Relaxed surfaces of Be4SSe3 (P63mc)

Miller indices refer to the conventional cell with roughly a = 7.2 Å, c = 5.9 Å. A slab's termination, or an adsorbate's site, needn't be the most stable one. Unless it was free, the lattice is the bulk crystal's, which may come from another functional.

A (10-10) slab (16 Be, 4 S and 12 Se atoms), relaxed in r2SCAN:
32
Lattice="5.9168 0 0 0 7.1767 0 0 0 24.2429" pbc="T T F"
Se 0.729 1.792 6.834
Se 0.729 5.384 6.834
Be 2.731 1.724 7.436
Be 2.731 5.453 7.436
Be 0.022 0 7.897
Se 3.747 3.588 7.939
S 3.727 0 7.986
Be 0.134 3.588 7.979
Se 0.769 0 10.028
Be 3.003 0 10.029
S 0.778 3.588 10.042
Be 2.902 3.588 10.055
Be 0.068 1.858 11.038
Be 0.068 5.318 11.038
Se 3.741 1.815 11.08
Se 3.741 5.362 11.08
Se 0.783 1.815 13.163
Be 3.026 1.858 13.205
Be 3.026 5.318 13.205
Se 0.783 5.362 13.163
Be 0.044 0 14.214
Se 3.728 0 14.215
S 3.737 3.588 14.201
Be 5.86 3.588 14.188
S 0.769 0 16.256
Be 2.981 0 16.346
Se 0.789 3.588 16.304
Be 3.092 3.588 16.264
Be 5.69 1.724 16.807
Be 5.69 5.453 16.807
Se 3.687 1.792 17.409
Se 3.687 5.384 17.409

A (10-10) slab (16 Be, 4 S and 12 Se atoms), relaxed in r2SCAN:
32
Lattice="5.9168 0 0 0 7.1767 0 0 0 24.3979" pbc="T T F"
Se 0.723 0 6.836
S 0.739 3.588 7.013
Be 2.707 0 7.467
Be 2.643 3.588 7.473
Be 0.123 1.831 7.947
Be 0.123 5.346 7.947
Se 3.744 1.814 8.017
Se 3.744 5.363 8.017
Se 0.774 1.797 10.131
Se 0.774 5.38 10.131
Be 3.007 1.857 10.185
Be 3.007 5.32 10.185
Be 5.878 3.588 11.147
Be 0.07 0 11.233
Se 3.742 0 11.181
S 3.741 3.588 11.158
S 0.782 0 13.24
Se 0.784 3.588 13.217
Be 3.028 3.588 13.165
Be 2.919 0 13.251
Be 0.049 1.732 14.213
Be 0.049 5.445 14.213
Se 3.732 1.791 14.267
Se 3.732 5.385 14.267
Se 0.786 1.774 16.381
Se 0.786 5.402 16.381
Be 3.081 1.758 16.451
Be 3.081 5.419 16.451
Be 5.601 0 16.925
Be 5.666 3.588 16.931
S 3.697 0 17.385
Se 3.682 3.588 17.562

A (11-20) slab (24 Be, 6 S and 18 Se atoms), relaxed in r2SCAN with the first 16 atoms held:
48
Lattice="5.9168 0 0 0 12.4305 0 0 0 22.9312" pbc="T T F"
Be 0.026 2.141 10.538
Se 3.704 2.088 10.538
S 0.746 4.143 10.538
Be 2.876 4.143 10.538
S 3.704 8.287 10.538
Be 5.834 8.287 10.538
Se 0.745 10.343 10.538
Be 2.984 10.289 10.538
Se 0.745 1.044 12.346
Be 0.026 5.145 12.272
Se 3.704 5.171 12.319
Se 0.745 7.259 12.319
Be 2.984 7.286 12.272
Se 3.704 11.387 12.346
Be 2.984 1.071 12.393
Be 0.026 11.36 12.393
Se 0.726 4.192 6.835
Se 3.684 8.239 6.835
S 3.696 2.072 6.953
S 0.737 10.358 6.953
Be 5.638 2.385 7.345
Be 2.68 10.045 7.345
Be 2.76 3.8 7.361
Be 5.718 8.631 7.361
Be 2.99 1.09 8.646
Be 0.032 11.34 8.646
Se 0.743 1.038 8.701
Be 0.042 5.106 8.746
Se 3.704 5.193 8.743
Se 0.746 7.238 8.743
Be 3 7.324 8.746
Se 3.702 11.393 8.701
S 3.705 2.075 14.129
Se 0.747 4.121 14.135
Se 3.706 8.309 14.135
S 0.747 10.356 14.129
Be 5.855 2.035 14.201
Be 3.005 4.098 14.193
Be 0.046 8.333 14.193
Be 2.896 10.395 14.201
Be 2.789 0.788 15.454
Be 5.716 5.501 15.525
Be 2.758 6.93 15.525
Be 5.747 11.643 15.454
Se 0.742 1.061 16.021
Se 3.7 11.369 16.021
Se 3.695 5.086 16.061
Se 0.737 7.345 16.061

A (21-30) slab (40 Be, 10 S and 30 Se atoms), relaxed in r2SCAN:
80
Lattice="5.9168 0 0 0 18.9878 0 0 0 24.8626" pbc="T T F"
Se 0.759 13.562 6.849
S 0.765 4.101 6.969
Se 3.719 1.99 7.231
Se 3.725 11.483 7.258
Be 2.696 3.849 7.407
Be 2.792 13.393 7.468
Be 5.752 2.476 7.688
Be 5.772 11.862 7.771
Se 0.744 7.54 7.951
Se 0.746 16.972 7.993
Be 0.124 5.465 8.42
Be 0.019 14.941 8.427
Se 3.751 5.422 8.476
S 3.737 14.907 8.52
Be 2.734 7.321 8.563
Be 2.756 16.714 8.557
Be 2.915 10.869 9.224
Se 0.776 1.339 9.29
Be 3.028 1.417 9.264
S 0.771 10.842 9.314
Be 0.075 8.828 9.61
Se 3.734 8.846 9.708
Be 0.077 18.215 9.68
Se 3.737 18.299 9.668
Se 0.773 14.244 10.446
Be 3.012 14.239 10.449
Se 0.781 4.748 10.486
Be 3.02 4.665 10.509
S 3.741 2.698 10.843
Be 0.061 12.162 10.836
Be 5.878 2.713 10.861
Se 3.734 12.177 10.857
S 0.777 17.628 11.619
Be 2.906 17.644 11.646
Se 0.776 8.15 11.657
Be 3.013 8.198 11.74
Se 3.74 15.62 12.029
Be 0.067 15.666 12.012
Be 0.072 6.083 12.122
Se 3.745 6.102 12.061
Be 3.031 2.055 12.741
Se 0.786 2.036 12.801
Se 0.782 11.506 12.834
Be 3.025 11.459 12.85
Be 0.055 18.927 13.123
S 3.735 9.497 13.243
Be 5.865 9.482 13.216
Se 3.734 18.975 13.205
S 0.782 5.439 14.019
Be 2.919 5.425 14.002
Se 0.776 14.949 14.006
Be 3.019 14.964 14.027
Se 3.739 3.39 14.377
Be 0.062 3.473 14.354
Be 0.053 12.887 14.413
Se 3.731 12.881 14.417
Se 0.779 8.826 15.194
Be 3.036 8.911 15.183
Se 0.776 18.279 15.155
Be 3.033 18.297 15.252
S 3.729 16.284 15.549
Be 0.07 6.72 15.598
Se 3.735 6.799 15.572
Be 5.874 16.257 15.639
Be 5.692 0.817 16.3
Be 5.715 10.411 16.305
S 0.779 12.219 16.342
Se 0.793 2.716 16.387
Be 3.082 2.673 16.442
Be 2.977 12.184 16.435
Se 3.703 0.598 16.912
Se 3.704 10.153 16.87
Be 2.814 15.263 17.092
Be 2.794 5.661 17.174
Be 5.751 13.733 17.394
Be 5.655 4.289 17.456
Se 0.761 6.148 17.632
Se 0.767 15.643 17.604
S 3.723 4.037 17.893
Se 3.717 13.564 18.013
